Relaxed point defects in MoIrB (Pnma)

Each is one defect in a periodic cell, named by the atoms that it adds and removes. Nearby atoms may have rearranged, and its site needn't be the most stable one. Unless it was free, the lattice is the bulk crystal's, which may come from another functional.

One interstitial H atom (B16HIr16Mo16), relaxed in r2SCAN with the lattice free:
49
Lattice="6.6782 6.4267 -0.0025 -6.6784 6.427 0.0025 -0.0027 6.4269 6.8007" pbc="T T T"
Ir 1.178 3.98 0.273
Ir -5.553 7.335 0.292
Ir 1.178 7.254 0.272
Ir 1.124 10.334 0.289
B 5.05 7.252 0.939
B -1.625 10.413 0.941
B -1.746 4.02 1.008
B -1.744 7.217 1.009
Mo -3.558 5.62 1.086
Mo 3.236 5.618 1.091
Mo -3.474 8.834 1.074
Mo 3.202 8.831 1.071
Mo -0.111 2.429 2.323
Mo -0.111 8.809 2.323
Mo -0.179 12.046 2.346
B 1.644 4.028 2.425
Mo -0.201 5.619 2.352
B -5.012 7.228 2.445
B 1.644 7.21 2.424
B 1.667 10.437 2.442
Ir -2.208 7.346 3.136
Ir 4.493 7.402 3.094
Ir -2.185 10.263 3.097
Ir 4.47 10.318 3.133
Ir 2.242 8.808 3.669
Ir -4.437 8.857 3.672
Ir -4.42 12.046 3.669
Ir 2.281 12.046 3.674
B -2.269 12.046 4.083
B 4.938 12.046 4.324
Mo 0.211 7.19 4.491
B -1.542 8.829 4.479
Mo 0.25 10.398 4.457
Mo -6.468 10.476 4.494
Mo 0.25 13.692 4.457
B -1.541 15.262 4.479
H -0.536 12.045 5.018
Mo 3.587 10.447 5.731
Mo -3.157 10.476 5.725
Mo -3.157 13.615 5.725
Mo 3.585 13.644 5.731
B 1.77 8.845 5.777
B 1.767 15.246 5.78
B -5.143 12.047 5.925
B 1.812 12.044 5.882
Ir 5.644 12.047 6.547
Ir -1.085 8.908 6.553
Ir -1.105 12.045 6.639
Ir -1.084 15.183 6.553
